Relaxed point defects in SbIn3Te2 (P-3m1)

Each is one defect in a periodic cell, named by the atoms that it adds and removes. Nearby atoms may have rearranged, and its site needn't be the most stable one. Unless it was free, the lattice is the bulk crystal's, which may come from another functional.

One interstitial H atom (HIn18Sb6Te12), relaxed in r2SCAN with the lattice free:
37
Lattice="6.5793 3.7788 0.0203 -0.0171 7.5872 -0.0202 0.0976 -0.0564 21.377" pbc="T T T"
H 1.032 7.023 0.946
In 0.036 2.573 1.639
In 4.405 2.524 1.659
In 2.55 6.147 1.869
Te 0.111 5.042 3.531
Te 2.287 8.812 3.531
Te 4.574 4.978 3.652
In 2.289 3.744 5.372
In 0.172 7.52 5.399
In 4.5 7.575 5.372
Te 0.12 2.496 7.16
Te 2.319 6.28 7.171
Te 4.497 10.077 7.16
In 0.091 5.039 9.036
In 2.28 8.83 9.036
In 4.491 5.026 9.068
Sb 2.278 3.778 10.691
Sb 0.078 7.574 10.67
Sb 4.466 7.567 10.691
In 0.073 2.525 12.323
In 4.466 2.515 12.343
In 2.258 6.316 12.32
Te 2.248 1.265 14.215
Te 4.427 5.063 14.209
Te 6.627 8.849 14.215
In 2.241 3.78 15.999
In 6.586 3.816 16
In 4.445 7.597 15.999
Te 4.435 2.525 17.834
Te 2.199 6.349 17.752
Te 6.629 6.326 17.834
In 4.266 5.156 19.544
In 2.294 1.25 19.731
In 0.084 5.039 19.711
Sb 6.519 3.855 21.251
Sb 2.301 3.783 21.372
Sb 4.472 7.544 21.372
